Relaxed surfaces of Pt2CuGa (I4/mmm)

Miller indices refer to the conventional cell with roughly a = 4.0 Å, c = 6.9 Å. A slab's termination, or an adsorbate's site, needn't be the most stable one. Unless it was free, the lattice is the bulk crystal's, which may come from another functional.

A (112) slab (4 Cu, 4 Ga and 8 Pt atoms), relaxed in RPBE:
16
Lattice="4.5723 0 0 0 5.7428 0 0 0 20.9237" pbc="T T F"
Ga 2.014 0 7.046
Cu 2.044 2.871 6.971
Pt 4.335 1.445 7.234
Pt 4.335 4.298 7.234
Pt 2.255 1.438 9.3
Pt 2.255 4.305 9.3
Cu 4.546 0 9.43
Ga 4.572 2.871 9.415
Ga 2.77 0 11.508
Cu 2.795 2.871 11.494
Pt 0.514 1.433 11.623
Pt 0.514 4.309 11.623
Pt 3.006 1.426 13.689
Pt 3.006 4.317 13.689
Ga 0.755 2.871 13.878
Cu 0.725 0 13.953

A (112) slab with H added as an adsorbate (8 Cu, 8 Ga, 1 H and 16 Pt atoms), relaxed in RPBE with the first 16 atoms held:
33
Lattice="4.5723 5.7428 0 -4.5723 5.7428 0 0 0 20.9237" pbc="T T F"
Cu 2.044 2.871 5.721
Cu 2.044 8.614 5.721
Ga -2.558 5.743 5.796
Ga 2.014 5.743 5.796
Pt -0.237 1.445 5.984
Pt -0.237 4.298 5.984
Pt -0.237 7.188 5.984
Pt -0.237 10.041 5.984
Pt -2.317 4.305 8.05
Pt 2.255 4.305 8.05
Pt -2.317 7.181 8.05
Pt 2.255 7.181 8.05
Ga -0.001 2.871 8.165
Cu -0.026 5.743 8.18
Cu 4.546 5.743 8.18
Ga -0.001 8.614 8.165
Cu -1.786 2.888 10.252
Ga -1.8 5.743 10.283
Ga 2.76 5.743 10.251
Cu -1.787 8.598 10.252
Pt 0.514 1.429 10.375
Pt 0.498 4.308 10.376
Pt 0.498 7.178 10.376
Pt 0.513 10.056 10.374
Pt 3 4.313 12.424
Pt 3.001 7.173 12.425
Pt -1.574 4.294 12.516
Pt -1.575 7.192 12.514
Ga 0.737 2.883 12.639
Ga 0.737 8.603 12.639
Cu -3.884 5.742 12.73
Cu 0.736 5.743 12.701
H -1.99 5.744 13.512

A (112) slab with S added as an adsorbate (8 Cu, 8 Ga, 16 Pt and 1 S atoms), relaxed in RPBE with the first 16 atoms held:
33
Lattice="4.5723 5.7428 0 -4.5723 5.7428 0 0 0 20.9237" pbc="T T F"
Cu 2.044 2.871 5.721
Cu 2.044 8.614 5.721
Ga -2.558 5.743 5.796
Ga 2.014 5.743 5.796
Pt -0.237 1.445 5.984
Pt -0.237 4.298 5.984
Pt -0.237 7.188 5.984
Pt -0.237 10.041 5.984
Pt -2.317 4.305 8.05
Pt 2.255 4.305 8.05
Pt -2.317 7.181 8.05
Pt 2.255 7.181 8.05
Ga -0.001 2.871 8.165
Cu -0.026 5.743 8.18
Cu 4.546 5.743 8.18
Ga -0.001 8.614 8.165
Cu -1.78 2.901 10.275
Pt 0.488 4.296 10.347
Ga -1.783 5.743 10.317
Ga 2.757 5.743 10.256
Pt 0.488 7.189 10.347
Cu -1.78 8.585 10.275
Pt 0.535 1.413 10.388
Pt 0.535 10.073 10.388
Pt 3.05 4.316 12.428
Pt 3.05 7.17 12.428
Ga 0.831 2.894 12.588
Pt -1.418 4.288 12.589
Pt -1.418 7.198 12.589
Ga 0.831 8.592 12.588
Cu 0.844 5.743 12.682
Cu -3.887 5.743 12.827
S -2.173 5.743 14.289

A (112) slab with S added as an adsorbate (8 Cu, 8 Ga, 16 Pt and 1 S atoms), relaxed in RPBE with the first 16 atoms held:
33
Lattice="4.5723 5.7428 0 -4.5723 5.7428 0 0 0 20.9237" pbc="T T F"
Cu 2.044 2.871 5.721
Cu 2.044 8.614 5.721
Ga -2.558 5.743 5.796
Ga 2.014 5.743 5.796
Pt -0.237 1.445 5.984
Pt -0.237 4.298 5.984
Pt -0.237 7.188 5.984
Pt -0.237 10.041 5.984
Pt -2.317 4.305 8.05
Pt 2.255 4.305 8.05
Pt -2.317 7.181 8.05
Pt 2.255 7.181 8.05
Ga -0.001 2.871 8.165
Cu -0.026 5.743 8.18
Cu 4.546 5.743 8.18
Ga -0.001 8.614 8.165
Cu -1.787 2.871 10.24
Ga 2.779 5.695 10.243
Ga -1.793 5.791 10.243
Cu -1.761 8.614 10.323
Pt 0.536 1.457 10.381
Pt 0.536 4.285 10.381
Pt 0.511 7.149 10.368
Pt 0.511 10.08 10.368
Pt -1.596 4.392 12.408
Pt 2.977 7.094 12.408
Ga 0.42 2.871 12.647
Pt 3.242 4.312 12.583
Pt -1.331 7.173 12.583
Ga 0.894 8.614 12.577
Cu 0.813 5.645 12.684
Cu -3.759 5.841 12.684
S 2.185 2.871 14.141

A (112) slab with S added as an adsorbate (8 Cu, 8 Ga, 16 Pt and 1 S atoms), relaxed in RPBE with the first 16 atoms held:
33
Lattice="4.5723 5.7428 0 -4.5723 5.7428 0 0 0 20.9237" pbc="T T F"
Cu 2.044 2.871 5.721
Cu 2.044 8.614 5.721
Ga -2.558 5.743 5.796
Ga 2.014 5.743 5.796
Pt -0.237 1.445 5.984
Pt -0.237 4.298 5.984
Pt -0.237 7.188 5.984
Pt -0.237 10.041 5.984
Pt -2.317 4.305 8.05
Pt 2.255 4.305 8.05
Pt -2.317 7.181 8.05
Pt 2.255 7.181 8.05
Ga -0.001 2.871 8.165
Cu -0.026 5.743 8.18
Cu 4.546 5.743 8.18
Ga -0.001 8.614 8.165
Cu -1.771 2.871 10.233
Ga 2.786 5.759 10.237
Cu -1.766 8.596 10.248
Ga -1.794 5.784 10.257
Pt 0.536 1.456 10.431
Pt 0.536 4.304 10.375
Pt 0.488 7.176 10.358
Pt 0.542 10.08 10.4
Pt -1.559 4.322 12.412
Pt 3.022 4.326 12.392
Pt 2.973 7.162 12.416
Pt -1.342 7.194 12.519
Ga 0.819 8.618 12.608
Ga 0.643 2.99 12.716
Cu 0.786 5.685 12.708
Cu -3.867 5.68 12.801
S -2.978 7.205 14.223
